Relaxed structures from a DFT study of these cases:
- an O vacancy near the interface of amorphous SiO2 on amorphous InGaZnO4
- an O vacancy with added H near the interface of amorphous SiO2 on amorphous InGaZnO4

They can include metastable forms and reference structures, such as a clean host or a free molecule. Learned potentials proposed many of the starting structures, and made any amorphous part.

A periodic cell (Ga20HIn20O149Si35Zn20, charge +3), relaxed in HSE06:
245
Lattice="11 0 0 0 11 0 0 0 26.3236" pbc="T T T"
O 6.919 4.55 0.007
O 4.824 10.323 0.028
Si 9.381 10.062 0.067
O 7.693 9.977 0.223
O 9.863 0.529 0.338
O 6.782 1.899 0.398
Zn 8.936 2.114 0.504
O 4.683 3.76 0.546
O 1.656 7.458 0.489
Zn 0.528 5.797 0.632
Ga 6.325 0.166 0.73
O 2.195 2.512 0.709
O 2.193 10.453 0.806
In 5.472 5.797 0.974
O 9.633 6.015 1.075
O 6.771 7.42 1.133
O 10.089 9.027 1.125
In 8.735 7.604 1.913
Ga 0.97 8.725 1.903
Zn 3.033 3.878 1.981
O 9.126 3.196 2.094
In 1.913 1.005 2.185
O 1.107 4.728 2.229
O 6.054 10.822 2.489
O 4.337 5.41 2.688
Zn 4.604 9.424 2.713
O 2.71 8.474 2.843
Ga 10.728 3.601 2.854
O 10.98 7.497 3.092
O 0.748 10.269 3.111
O 6.038 2.858 3.223
Zn 7.884 2.439 3.3
O 0.491 2.016 3.354
O 3.168 2.537 3.436
O 3.506 10.951 3.364
Zn 3.67 7.008 3.748
O 8.202 8.586 3.659
Ga 5.554 4.516 3.831
Zn 7.415 10.322 3.843
O 7.011 5.625 3.905
Zn 0.795 5.907 3.92
In 5.022 1.238 4.012
O 8.553 0.874 4.217
O 5.145 8.249 4.233
Ga 2.227 9.868 4.164
O 10.348 4.503 4.482
In 10.622 0.627 4.664
Zn 6.862 7.431 4.801
In 9.977 8.181 4.795
O 2.417 6.164 4.963
Ga 2.517 2.205 5.141
In 8.415 4.926 5.308
O 6.179 10.952 5.27
O 1.717 0.562 5.41
O 4.752 4.615 5.489
O 7.242 3.219 5.726
O 2.635 9.036 5.714
O 10.558 9.853 5.748
O 8.613 6.936 5.802
O 4.216 1.901 5.916
Zn 5.059 9.383 5.931
O 0.216 7.012 6.111
O 1.8 3.565 6.203
In 7.854 1.244 6.349
O 10.034 1.828 6.344
Zn 10.81 3.616 6.339
Ga 3.099 4.941 6.272
Ga 1.931 7.529 6.497
Ga 5.595 3.509 6.758
O 6.208 7.981 6.865
O 9.374 4.775 7.262
In 1.937 10.476 7.255
O 3.186 6.43 7.41
Ga 9.987 6.604 7.466
O 8.1 10.495 7.476
Ga 4.439 0.974 7.641
Zn 9.964 9.827 7.601
O 4.246 10.149 7.573
O 6.053 1.847 7.661
O 3.858 3.88 7.891
O 6.362 4.895 7.89
Zn 5.228 6.636 7.896
Ga 7.485 8.796 7.911
O 2.688 1.232 8.217
O 9.192 8.09 8.245
O 1.63 8.585 8.183
Zn 10.272 1.621 8.37
O 8.397 2.245 8.508
Ga 2.309 2.989 8.488
O 0.261 10.942 8.479
Ga 7.9 4.05 8.584
O 0.483 3.221 8.731
O 0.419 6.102 8.708
Ga 6.74 1.509 9.431
In 2.28 6.952 9.389
O 4.437 7.592 9.495
Ga 10.775 4.678 9.635
O 6.825 9.049 9.632
O 4.965 0.719 9.727
Zn 4.761 4.077 9.75
In 4.737 9.626 9.697
O 8.933 4.98 9.819
Zn 0.89 9.627 9.997
O 6.536 3.282 10.102
O 3.043 3.041 10.277
O 3.474 5.574 10.597
O 2.818 10.1 10.726
O 7.521 0.664 10.882
In 8.298 9.671 10.923
O 10.256 10.288 10.89
In 3.107 1.105 10.96
O 1.415 7.952 11.106
Ga 8.124 5.845 11.222
O 0.437 4.958 11.346
O 6.297 5.946 11.312
Ga 4.719 6.835 11.264
O 9.712 2.415 11.414
Zn 2.301 4.31 11.56
O 9.05 7.34 11.662
Ga 10.555 0.847 11.855
In 7.707 2.49 11.908
O 1.253 1.518 11.968
O 4.725 8.567 12.023
In 0.167 6.909 12.405
O 8.083 4.505 12.537
Zn 10.268 3.903 12.586
In 2.679 8.899 12.708
O 5.803 2.765 12.901
O 7.53 9.48 12.893
O 3.626 1.315 13.017
In 6.108 4.803 13.198
O 4.417 5.922 13.197
O 9.929 0.027 13.465
O 2.437 4.198 13.506
O 2.082 6.893 13.542
Zn 8.548 7.925 13.514
Ga 5.748 9.196 13.496
O 5.907 0.189 13.69
Si 5.054 1.561 13.726
O 10.229 5.574 13.73
O 1.389 10.12 13.722
O 10.401 8.382 13.755
Zn 7.914 0.134 13.942
In 1.805 2.088 13.92
Si 3.017 5.651 14.027
O 8.203 2.037 14.099
O 10.785 2.774 14.108
Si 10.873 9.872 14.168
O 6.733 7.581 14.38
O 4.15 9.138 14.502
Si 9.464 2.529 14.999
O 4.738 2.123 15.203
O 6.657 5.101 15.269
Si 9.847 5.432 15.273
H 7.374 4.466 15.519
O 9.053 4.025 15.577
O 3.392 5.59 15.608
Si 7.136 6.67 15.648
O 8.756 6.595 15.675
O 10.48 10.03 15.745
O 1.8 1.78 15.876
O 0.175 5.542 16.147
Si 4.074 9.568 16.074
O 9.738 1.537 16.238
O 5.429 10.421 16.334
O 2.725 10.35 16.43
O 7.952 10.694 16.372
Si 9.556 10.984 16.645
Si 4.847 2.251 16.814
Si 2.343 0.825 17.016
O 6.548 7.11 17.048
Si 3.588 5.042 17.128
O 4.209 8.324 17.069
Si 6.588 0.084 17.219
O 6.321 1.688 17.242
O 4.597 3.79 17.158
O 3.747 1.396 17.614
O 2.113 4.741 17.736
Si 0.643 5.426 17.674
Si 5.206 7.403 17.919
O 4.353 6.065 18.122
O 1.308 0.721 18.247
O 0.704 6.94 18.247
O 9.884 10.724 18.189
O 10.546 4.576 18.499
O 6.626 10.511 18.723
Si 10.912 0.652 19.038
O 10.131 2.055 19.168
O 5.771 8.075 19.29
O 2.668 8.108 19.597
Si 10.33 3.54 19.713
Si 1.22 7.388 19.694
Si 5.925 9.609 19.861
O 4.389 10.028 20.189
O 0.23 8.424 20.428
O 0.167 0.054 20.503
O 0.667 3.502 20.613
O 1.384 6.051 20.584
O 3.141 4.022 20.728
O 9.105 4.005 20.669
O 5.344 5.493 20.81
Si 3.353 8.957 20.789
Si 1.676 4.591 21.15
Si 0.614 9.742 21.305
O 6.696 9.706 21.262
Si 4.515 4.265 21.459
O 2.209 9.718 21.609
O 4.1 7.841 21.755
O 5.219 2.961 21.955
Si 5.069 6.611 21.963
Si 8.885 3.917 22.267
O 7.711 2.881 22.615
O 6.429 6.955 22.65
O 10.9 9.71 22.728
O 1.681 4.74 22.76
O 8.914 7.995 22.791
Si 6.821 10.31 22.781
O 6.121 0.766 22.912
O 4.194 5.315 22.862
O 8.496 5.371 22.89
Si 6.266 2.345 23.049
O 10.256 3.491 22.987
O 8.412 10.567 22.993
Si 7.922 6.832 23.256
Si 9.473 9.419 23.372
Si 2.788 5.027 23.869
O 6.223 9.328 23.884
O 5.838 2.895 24.51
Si 10.65 3.486 24.561
O 2.594 6.413 24.621
O 2.996 3.688 24.731
O 0.782 2.359 24.799
O 7.743 6.872 24.865
O 9.669 9.364 24.959
O 3.043 0.931 25.104
O 2.922 9.097 25.073
O 0.017 4.946 25.197
O 9.207 3.223 25.294
Si 2.278 2.35 25.423
Si 2.871 7.6 25.714
In 6.319 8.434 25.677
In 8.778 5.248 25.755
Si 3.23 10.492 25.888
Si 5.997 3.215 26.099
O 4.413 7.287 26.205

A periodic cell (Ga20HIn20O149Si35Zn20, charge +2, net moment 1 μB), relaxed in HSE06:
245
Lattice="11 0 0 0 11 0 0 0 26.3236" pbc="T T T"
O 4.798 10.294 0.019
Si 9.356 10.065 0.094
O 7.666 9.961 0.199
O 9.83 0.524 0.429
O 6.776 1.89 0.45
Zn 8.911 2.121 0.505
O 1.581 7.49 0.521
O 4.7 3.734 0.592
Zn 0.464 5.811 0.592
Ga 6.307 0.146 0.715
O 2.195 2.501 0.738
O 2.175 10.441 0.818
In 5.415 5.79 0.903
O 9.553 6.035 1.01
O 6.659 7.453 1.114
O 10.03 9.023 1.166
In 8.625 7.599 1.852
Ga 0.931 8.717 1.901
Zn 3.023 3.873 1.969
O 9.125 3.195 2.107
In 1.896 0.996 2.181
O 1.08 4.733 2.206
O 6.029 10.809 2.482
O 4.322 5.416 2.674
Zn 4.582 9.412 2.689
Ga 10.727 3.596 2.849
O 2.707 8.472 2.849
O 10.989 7.484 3.096
O 0.731 10.261 3.119
Zn 7.874 2.42 3.273
O 6.036 2.853 3.252
O 0.5 2.021 3.378
O 3.487 10.951 3.369
O 3.168 2.549 3.451
O 8.169 8.565 3.638
Zn 3.665 7.002 3.735
Ga 5.536 4.521 3.806
Zn 7.397 10.31 3.824
O 6.998 5.624 3.903
Zn 0.804 5.901 3.887
In 5.005 1.233 4.007
O 8.537 0.862 4.21
O 5.13 8.253 4.243
Ga 2.218 9.851 4.155
O 10.349 4.498 4.486
In 10.608 0.615 4.653
Zn 6.846 7.427 4.793
In 9.957 8.165 4.759
O 2.409 6.157 4.961
Ga 2.498 2.196 5.137
In 8.411 4.921 5.286
O 6.175 10.953 5.268
O 1.695 0.557 5.423
O 4.748 4.612 5.48
O 2.615 9.036 5.718
O 10.503 9.842 5.729
O 7.245 3.224 5.753
O 8.602 6.93 5.798
O 4.197 1.888 5.919
Zn 5.053 9.385 5.928
O 0.202 7.022 6.108
O 1.795 3.553 6.227
In 7.838 1.234 6.335
O 10.018 1.821 6.338
Zn 10.797 3.608 6.322
Ga 3.096 4.937 6.264
Ga 1.918 7.521 6.489
Ga 5.593 3.514 6.753
O 6.202 7.986 6.873
O 9.363 4.775 7.256
In 1.934 10.474 7.256
O 3.177 6.428 7.406
Ga 9.971 6.607 7.451
O 8.084 10.506 7.5
Ga 4.43 0.975 7.636
Zn 9.95 9.823 7.584
O 4.24 10.149 7.573
O 6.043 1.849 7.66
O 3.856 3.879 7.882
O 6.348 4.899 7.899
Zn 5.217 6.639 7.892
Ga 7.476 8.8 7.92
O 2.682 1.228 8.236
O 9.18 8.089 8.246
O 1.62 8.585 8.184
Zn 10.259 1.618 8.36
O 8.39 2.253 8.514
Ga 2.295 2.992 8.461
O 0.246 10.937 8.469
Ga 7.904 4.059 8.559
O 0.47 3.216 8.733
O 0.41 6.102 8.698
Ga 6.738 1.518 9.425
In 2.27 6.954 9.383
O 4.428 7.599 9.49
Ga 10.768 4.68 9.628
O 6.821 9.045 9.646
O 4.963 0.719 9.728
Zn 4.756 4.077 9.736
In 4.733 9.63 9.701
O 8.926 4.986 9.81
Zn 0.877 9.627 9.988
O 6.525 3.283 10.107
O 3.03 3.052 10.26
O 3.467 5.58 10.584
O 2.808 10.106 10.723
O 7.518 0.671 10.879
In 3.095 1.116 10.935
In 8.293 9.685 10.931
O 10.252 10.296 10.893
O 1.406 7.958 11.101
Ga 8.124 5.854 11.213
O 0.427 4.965 11.341
O 6.299 5.959 11.3
Ga 4.714 6.84 11.256
O 9.708 2.422 11.418
Zn 2.292 4.315 11.547
O 9.053 7.342 11.672
Ga 10.55 0.854 11.859
In 7.703 2.496 11.904
O 1.248 1.527 11.962
O 4.724 8.579 12.01
In 0.164 6.919 12.408
O 8.088 4.517 12.531
Zn 10.263 3.914 12.589
In 2.676 8.917 12.7
O 5.803 2.776 12.895
O 7.537 9.488 12.905
O 3.624 1.327 12.991
In 6.108 4.815 13.182
O 4.414 5.931 13.164
O 9.924 0.037 13.469
O 2.436 4.212 13.493
O 2.084 6.909 13.528
Zn 8.549 7.93 13.524
Ga 5.746 9.202 13.488
O 5.906 0.198 13.666
Si 5.05 1.567 13.708
O 10.257 5.577 13.744
O 1.385 10.135 13.719
O 10.402 8.395 13.764
In 1.807 2.097 13.911
Zn 7.909 0.142 13.969
Si 3.021 5.666 14.008
O 8.201 2.047 14.101
O 10.782 2.782 14.108
Si 10.872 9.886 14.176
O 6.706 7.578 14.354
O 4.145 9.153 14.489
Si 9.461 2.544 15.002
O 4.727 2.115 15.185
O 6.651 5.103 15.249
Si 9.845 5.449 15.282
H 7.373 4.473 15.5
O 9.045 4.042 15.572
O 3.417 5.618 15.579
O 8.738 6.616 15.632
Si 7.115 6.675 15.626
O 10.487 10.057 15.754
O 1.804 1.79 15.862
Si 4.078 9.577 16.067
O 9.735 1.561 16.246
O 0.138 5.575 16.195
O 5.443 10.421 16.314
O 2.735 10.369 16.42
O 7.961 10.706 16.373
Si 9.563 0.008 16.661
Si 4.854 2.263 16.795
Si 2.349 0.842 17.01
O 6.537 7.114 17.025
O 4.617 3.809 17.103
Si 3.6 5.055 17.099
O 4.207 8.329 17.054
Si 6.587 0.09 17.218
O 6.329 1.696 17.209
O 3.754 1.417 17.601
O 2.126 4.729 17.671
Si 0.663 5.428 17.706
Si 5.206 7.418 17.92
O 4.359 6.07 18.103
O 1.31 0.742 18.231
O 9.887 10.758 18.203
O 0.765 6.936 18.282
O 10.61 4.55 18.551
O 6.604 10.535 18.721
Si 10.942 0.645 19.072
O 10.18 2.05 19.275
O 5.805 8.096 19.258
O 2.738 8.118 19.628
Si 1.324 7.338 19.736
Si 10.405 3.546 19.803
Si 5.959 9.605 19.883
O 4.44 9.995 20.29
O 3.218 3.84 20.413
O 1.559 5.967 20.535
O 0.31 8.321 20.52
O 0.243 10.961 20.482
O 0.727 3.502 20.706
Si 4.813 3.87 20.676
O 9.155 4.051 20.712
O 5.171 5.446 20.892
Si 3.426 8.887 20.884
Si 1.912 4.499 21.081
O 6.808 9.74 21.232
Si 0.678 9.678 21.344
O 2.261 9.661 21.68
O 4.139 7.767 21.822
O 5.084 3.036 22.045
Si 5.043 6.463 22.132
Si 8.892 3.942 22.304
O 6.542 6.943 22.424
O 7.643 2.982 22.594
O 2.061 4.676 22.671
O 10.922 9.731 22.745
O 6.152 0.804 22.838
O 8.961 8.007 22.841
Si 6.844 10.344 22.758
Si 6.198 2.397 23.018
O 10.256 3.443 23.001
O 8.587 5.387 23.019
O 8.427 10.582 23.05
Si 7.913 6.859 23.225
O 4.436 5.623 23.403
Si 9.501 9.437 23.403
O 6.19 9.357 23.831
Si 2.984 5.07 23.917
O 5.835 2.817 24.545
Si 10.63 3.461 24.576
O 2.373 6.35 24.718
O 0.788 2.372 24.841
O 3.021 3.717 24.827
O 7.632 6.906 24.83
O 9.718 9.4 24.993
O 3.03 0.932 25.128
O 2.858 9.088 25.074
O 10.932 4.944 25.191
O 9.178 3.185 25.287
Si 2.296 2.378 25.44
In 8.738 5.26 25.646
In 6.222 8.437 25.615
Si 2.773 7.578 25.701
Si 3.193 10.479 25.882
Si 5.998 3.195 26.106
O 4.325 7.274 26.18
O 6.908 4.545 26.311

A periodic cell (Ga20HIn20O149Si35Zn20, net moment 1 μB), relaxed in HSE06:
245
Lattice="11 0 0 0 11 0 0 0 26.3236" pbc="T T T"
O 6.9 4.561 0.001
Si 9.331 10.073 0.1
O 7.644 9.978 0.186
O 9.8 0.544 0.38
O 6.756 1.901 0.415
Zn 8.884 2.142 0.545
O 1.564 7.515 0.515
O 4.678 3.752 0.557
Zn 0.461 5.822 0.601
Ga 6.292 0.165 0.724
O 2.188 2.526 0.73
O 2.19 10.489 0.813
In 5.398 5.804 0.916
O 9.557 6.051 1.015
O 6.668 7.452 1.101
O 10.003 9.045 1.182
In 8.626 7.593 1.898
Ga 0.917 8.714 1.936
Zn 2.997 3.895 1.994
O 9.079 3.221 2.134
In 1.914 1.018 2.2
O 1.06 4.743 2.197
O 6.031 10.793 2.481
O 4.307 5.413 2.67
Zn 4.596 9.399 2.739
Ga 10.701 3.609 2.853
O 2.699 8.474 2.853
O 10.959 7.488 3.103
O 0.74 10.267 3.117
O 6 2.849 3.203
O 0.453 2.013 3.327
Zn 7.858 2.47 3.379
O 3.5 10.948 3.378
O 3.134 2.546 3.452
O 8.149 8.555 3.669
Ga 5.539 4.519 3.802
Zn 3.654 7 3.752
Zn 7.396 10.306 3.848
O 7.003 5.624 3.91
Zn 0.787 5.907 3.911
In 5.024 1.222 4.026
O 8.54 0.854 4.213
Ga 2.22 9.86 4.169
O 5.125 8.229 4.274
O 10.354 4.51 4.492
In 10.615 0.628 4.656
In 9.935 8.173 4.789
O 2.404 6.147 4.945
Zn 6.827 7.403 4.858
Ga 2.529 2.214 5.169
In 8.408 4.926 5.33
O 6.167 10.919 5.283
O 1.709 0.576 5.415
O 4.747 4.596 5.467
O 7.255 3.184 5.653
O 2.613 9.028 5.724
O 10.537 9.849 5.731
O 8.583 6.935 5.839
O 4.225 1.893 5.923
Zn 5.039 9.335 5.976
O 0.173 7.011 6.107
In 7.864 1.239 6.338
O 10.044 1.856 6.324
O 1.837 3.561 6.275
Zn 10.835 3.641 6.331
Ga 3.127 4.984 6.289
Ga 1.876 7.533 6.51
Ga 5.621 3.524 6.746
O 6.213 7.969 6.956
O 9.399 4.771 7.282
In 1.965 10.497 7.261
O 3.002 6.399 7.447
Ga 9.964 6.622 7.486
O 8.149 10.534 7.486
Zn 10.011 9.829 7.601
O 4.228 10.174 7.572
Ga 4.466 0.996 7.653
O 6.092 1.849 7.652
O 6.502 4.883 7.787
O 3.946 3.897 7.899
Ga 7.504 8.861 7.905
O 2.713 1.262 8.24
O 1.558 8.628 8.187
Zn 10.305 1.649 8.342
Zn 5.622 6.636 8.322
O 9.188 8.123 8.269
Ga 2.343 3.037 8.446
O 8.431 2.23 8.53
O 0.283 10.986 8.466
Ga 7.957 4.034 8.589
O 0.511 3.246 8.751
O 0.336 6.162 8.77
Ga 6.772 1.498 9.444
In 2.25 6.974 9.383
O 4.326 7.659 9.481
O 6.811 9.138 9.611
O 4.988 0.732 9.723
Ga 10.767 4.686 9.652
In 4.721 9.645 9.694
Zn 4.787 4.126 9.772
O 8.932 4.914 9.902
Zn 0.871 9.643 9.977
O 6.54 3.279 10.078
O 3.072 3.057 10.257
O 6.282 6.158 10.453
O 3.458 5.592 10.58
O 2.818 10.115 10.741
In 3.087 1.125 10.909
In 8.295 9.683 10.918
O 10.241 10.346 10.852
O 7.55 0.728 10.954
Ga 7.955 5.912 11.137
O 1.365 7.994 11.102
Ga 4.75 6.801 11.236
O 0.489 4.975 11.342
O 9.698 2.507 11.461
Zn 2.337 4.309 11.537
O 8.982 7.33 11.666
Ga 10.522 0.897 11.824
O 1.232 1.558 11.937
In 7.677 2.656 11.869
O 4.744 8.514 12.046
In 0.121 6.913 12.36
O 7.723 4.694 12.52
Zn 10.45 3.88 12.609
In 2.678 8.911 12.68
O 5.763 2.704 12.922
O 7.543 9.478 12.867
O 3.604 1.226 12.998
O 4.528 5.81 13.071
O 9.928 0.047 13.431
O 2.153 6.865 13.435
O 2.489 4.168 13.481
Zn 8.524 7.902 13.545
Ga 5.756 9.146 13.528
O 5.897 0.132 13.712
Si 5.025 1.482 13.716
In 6.069 4.585 13.728
O 10.229 5.53 13.693
O 10.402 8.392 13.722
O 1.38 10.142 13.723
Zn 7.906 0.204 13.752
In 1.815 2.014 13.912
Si 3.096 5.638 13.919
O 8.206 2.093 14.056
O 10.816 2.718 14.124
Si 10.855 9.885 14.144
O 6.687 7.671 14.407
O 4.11 9.138 14.507
Si 9.461 2.547 14.996
O 4.702 2.08 15.182
Si 9.799 5.45 15.244
O 3.48 5.629 15.499
O 8.697 6.631 15.521
O 9.116 4.026 15.579
O 6.413 5.254 15.553
Si 7.057 6.704 15.675
O 10.44 10.038 15.72
O 1.816 1.769 15.88
Si 4.051 9.554 16.078
O 9.694 1.531 16.225
O 0.096 5.674 16.158
O 5.398 10.42 16.342
O 2.697 10.331 16.443
O 7.93 10.668 16.44
Si 9.525 10.984 16.645
Si 4.828 2.232 16.795
Si 2.345 0.811 17.024
Si 3.651 5.102 17.03
O 4.519 3.759 17.092
O 6.66 7.369 17.079
O 4.19 8.321 17.088
Si 6.558 0.077 17.232
O 6.306 1.687 17.216
O 3.756 1.363 17.618
O 2.153 4.891 17.613
Si 0.656 5.504 17.65
Si 5.272 7.461 17.915
O 4.503 6.055 18.026
O 9.903 10.747 18.184
O 1.322 0.738 18.262
O 0.695 6.995 18.285
O 10.664 4.559 18.51
O 6.551 10.553 18.752
Si 10.932 0.646 19.058
O 10.187 2.063 19.244
O 5.753 8.108 19.323
H 5.574 3.361 19.562
O 2.694 8.141 19.635
Si 1.277 7.365 19.734
Si 10.428 3.562 19.759
Si 5.921 9.625 19.913
O 4.404 10.019 20.332
O 3.219 3.887 20.392
O 1.52 5.985 20.514
O 0.27 8.336 20.543
O 0.203 10.976 20.486
O 0.736 3.508 20.689
Si 4.806 3.905 20.676
O 9.177 4.065 20.671
O 5.179 5.468 20.904
Si 3.388 8.899 20.894
Si 1.905 4.526 21.061
O 6.785 9.774 21.253
Si 0.642 9.699 21.355
O 2.224 9.675 21.691
O 4.092 7.771 21.829
O 5.068 3.052 22.028
Si 5.025 6.487 22.137
Si 8.888 3.964 22.261
O 6.516 6.989 22.429
O 7.63 3.006 22.537
O 2.057 4.716 22.649
O 8.939 8.035 22.826
O 10.894 9.763 22.759
Si 6.824 10.371 22.779
O 6.14 0.836 22.855
O 8.57 5.418 22.936
Si 6.189 2.433 23.002
O 10.23 3.462 22.996
O 8.408 10.606 23.073
Si 7.9 6.875 23.206
O 4.425 5.641 23.405
Si 9.476 9.454 23.418
O 6.171 9.375 23.839
Si 2.965 5.101 23.912
O 5.846 2.881 24.52
Si 10.605 3.482 24.575
O 2.359 6.387 24.704
O 0.771 2.399 24.831
O 2.993 3.744 24.808
O 7.632 6.901 24.811
O 9.694 9.384 25.003
O 3.015 0.963 25.102
O 2.844 9.119 25.071
O 10.913 4.968 25.176
O 9.164 3.201 25.3
Si 2.279 2.403 25.438
In 6.216 8.454 25.628
In 8.724 5.277 25.673
Si 2.759 7.609 25.702
Si 3.192 10.515 25.874
Si 5.987 3.218 26.096
O 4.31 7.295 26.176
O 4.8 10.332 26.302

A periodic cell (Ga20HIn20O149Si35Zn20, net moment 1 μB), relaxed in HSE06:
245
Lattice="11 0 0 0 11 0 0 0 26.3236" pbc="T T T"
Si 9.322 10.056 0.089
O 7.633 9.951 0.157
O 6.75 1.898 0.33
O 9.766 0.535 0.361
O 4.676 3.75 0.47
Zn 8.878 2.148 0.55
Zn 0.436 5.863 0.62
O 1.512 7.582 0.565
Ga 6.302 0.17 0.69
O 2.207 2.595 0.732
O 2.252 10.57 0.823
In 5.362 5.776 0.862
O 9.523 6.062 1.025
O 6.632 7.423 1.102
O 9.964 9.052 1.212
In 8.578 7.597 1.894
Zn 2.94 3.938 2.035
Ga 0.872 8.714 1.987
In 1.934 1.064 2.201
O 9.048 3.216 2.151
O 1.023 4.772 2.223
O 6.034 10.787 2.448
O 4.3 5.399 2.648
Zn 4.591 9.405 2.75
Ga 10.667 3.625 2.864
O 2.693 8.486 2.87
O 10.937 7.488 3.138
O 0.744 10.283 3.112
O 5.982 2.842 3.173
O 0.432 2.022 3.296
Zn 7.847 2.497 3.437
O 3.511 10.957 3.389
O 3.112 2.557 3.458
Zn 3.639 6.998 3.744
O 8.127 8.553 3.668
Ga 5.533 4.511 3.787
Zn 7.394 10.313 3.835
O 6.993 5.613 3.933
In 5.035 1.218 4.026
Zn 0.758 5.911 3.961
O 8.54 0.85 4.222
Ga 2.221 9.88 4.176
O 5.116 8.217 4.277
O 10.321 4.515 4.508
In 10.623 0.632 4.636
In 9.907 8.178 4.806
O 2.407 6.138 4.941
Zn 6.811 7.396 4.869
Ga 2.545 2.206 5.188
O 6.159 10.895 5.26
O 1.714 0.569 5.403
In 8.377 4.939 5.394
O 4.74 4.574 5.451
O 7.269 3.16 5.588
O 2.594 9.025 5.725
O 10.525 9.858 5.717
O 8.564 6.951 5.841
O 4.243 1.884 5.913
Zn 5.047 9.323 5.982
O 0.17 7.013 6.107
O 10.087 1.859 6.302
O 1.847 3.565 6.263
Zn 10.849 3.652 6.34
Ga 3.134 4.981 6.291
In 7.913 1.254 6.351
Ga 1.871 7.533 6.529
Ga 5.623 3.518 6.739
O 6.217 7.958 6.972
O 9.432 4.787 7.291
In 1.977 10.488 7.264
O 2.972 6.38 7.453
Ga 9.998 6.624 7.516
O 8.153 10.519 7.454
O 6.111 1.835 7.606
Zn 10.02 9.84 7.599
O 4.231 10.152 7.566
Ga 4.485 0.972 7.66
O 6.573 4.907 7.674
O 3.975 3.893 7.901
Ga 7.515 8.855 7.904
O 2.721 1.265 8.171
O 1.566 8.621 8.194
Zn 10.339 1.658 8.342
O 9.208 8.132 8.254
O 8.466 2.231 8.442
Zn 5.689 6.623 8.393
Ga 2.373 3.024 8.459
O 0.294 10.985 8.459
Ga 7.943 4.028 8.609
O 0.54 3.257 8.739
O 0.349 6.162 8.791
Ga 6.787 1.487 9.395
In 2.28 6.966 9.407
O 4.342 7.631 9.498
O 6.835 9.121 9.611
O 5.005 0.711 9.674
Ga 10.767 4.679 9.663
In 4.737 9.613 9.715
Zn 4.807 4.079 9.829
O 6.602 3.303 9.93
O 8.934 4.885 9.93
Zn 0.898 9.635 9.997
O 3.096 3.012 10.253
O 6.29 6.129 10.434
O 3.482 5.552 10.573
O 2.84 10.112 10.737
O 7.642 0.72 10.822
In 8.321 9.702 10.922
O 10.286 10.336 10.873
In 3.129 1.111 11
O 1.379 7.981 11.103
Ga 7.924 5.824 11.227
O 0.521 4.962 11.328
Ga 4.775 6.722 11.316
O 9.756 2.487 11.447
Zn 2.357 4.278 11.533
O 8.973 7.253 11.69
In 7.731 2.63 11.822
Ga 10.573 0.88 11.874
O 1.271 1.574 11.996
O 4.75 8.477 12.049
O 5.717 2.481 12.355
In 0.123 6.894 12.362
Zn 10.552 3.828 12.616
O 7.595 4.61 12.575
In 2.694 8.89 12.721
O 7.566 9.485 12.838
O 3.601 1.116 13.062
O 4.565 5.696 13.077
O 9.922 0.027 13.444
O 2.192 6.837 13.399
Si 5.107 1.526 13.542
O 2.459 4.152 13.464
Zn 8.504 7.89 13.54
Ga 5.752 9.179 13.525
O 5.917 0.122 13.69
O 10.241 5.485 13.663
O 10.397 8.369 13.717
O 1.369 10.11 13.732
Zn 7.898 0.179 13.854
In 5.957 4.211 13.89
Si 3.123 5.602 13.909
In 1.909 2.049 14
O 8.226 2.092 14.019
O 10.86 2.68 14.143
Si 10.846 9.858 14.154
O 6.658 7.748 14.409
O 4.078 9.172 14.493
O 5.085 2.54 14.77
Si 9.473 2.546 14.975
Si 9.767 5.448 15.205
O 8.658 6.632 15.426
O 6.367 5.286 15.52
O 3.433 5.601 15.496
O 9.109 4.018 15.554
Si 7.01 6.714 15.625
O 10.418 10.017 15.728
O 2.038 1.92 15.974
O 0.042 5.703 16.144
Si 4.049 9.616 16.064
O 9.729 1.54 16.208
O 5.394 10.48 16.284
O 7.912 10.748 16.354
O 2.735 10.435 16.477
Si 9.513 0 16.626
Si 3.601 5.077 17.029
Si 2.442 0.907 17.124
O 4.377 3.689 17.091
O 6.652 7.375 17.051
O 4.196 8.368 17.06
Si 6.538 0.129 17.187
O 6.299 1.716 17.317
O 2.093 4.931 17.628
Si 0.603 5.553 17.636
Si 4.946 2.438 17.915
Si 5.256 7.462 17.869
O 3.773 1.325 17.953
O 4.472 6.064 17.982
O 1.267 0.79 18.234
O 0.655 7.062 18.237
O 9.851 10.786 18.178
O 10.584 4.642 18.517
O 6.593 10.491 18.675
Si 10.889 0.696 19.037
O 10.148 2.12 19.225
H 5.316 2.861 19.263
O 5.721 8.086 19.302
O 2.686 8.208 19.579
Si 10.341 3.623 19.743
Si 1.274 7.426 19.67
Si 5.929 9.613 19.848
O 4.423 10.082 20.24
O 1.546 6.028 20.41
O 0.136 0.026 20.478
O 0.275 8.381 20.508
O 3.099 3.785 20.628
O 0.616 3.611 20.717
O 9.096 4.077 20.696
Si 3.386 8.993 20.814
Si 1.781 4.612 21.109
O 5.013 5.415 21.109
O 6.768 9.75 21.214
Si 0.63 9.748 21.316
Si 4.367 4.002 21.604
O 2.223 9.778 21.608
O 5.404 2.795 21.749
O 4.112 7.902 21.779
Si 5.003 6.627 22.184
Si 8.907 3.921 22.295
O 6.551 7.002 22.349
O 7.811 2.801 22.637
O 1.901 4.992 22.682
O 10.92 9.734 22.747
Si 6.833 10.253 22.766
O 9.018 7.923 22.86
O 6.177 0.711 22.994
Si 6.326 2.298 22.988
O 10.296 3.535 23.014
O 8.464 5.33 23.004
O 8.415 10.475 23.058
Si 7.883 6.84 23.209
Si 9.521 9.37 23.42
O 4.378 5.949 23.552
O 6.164 9.232 23.792
Si 2.928 5.215 23.913
O 5.846 2.916 24.416
Si 10.624 3.511 24.6
O 2.966 3.817 24.759
O 2.286 6.419 24.818
O 7.586 6.896 24.808
O 0.787 2.427 24.856
O 9.732 9.347 25.012
O 3.05 1.032 25.101
O 2.817 9.163 25.096
O 10.902 4.998 25.216
O 9.184 3.206 25.311
Si 2.304 2.47 25.438
In 6.177 8.442 25.636
In 8.719 5.288 25.659
Si 2.718 7.666 25.758
Si 3.213 10.572 25.861
Si 5.988 3.219 26.011
O 4.826 10.35 26.24
O 6.898 4.556 26.278
O 4.26 7.348 26.258
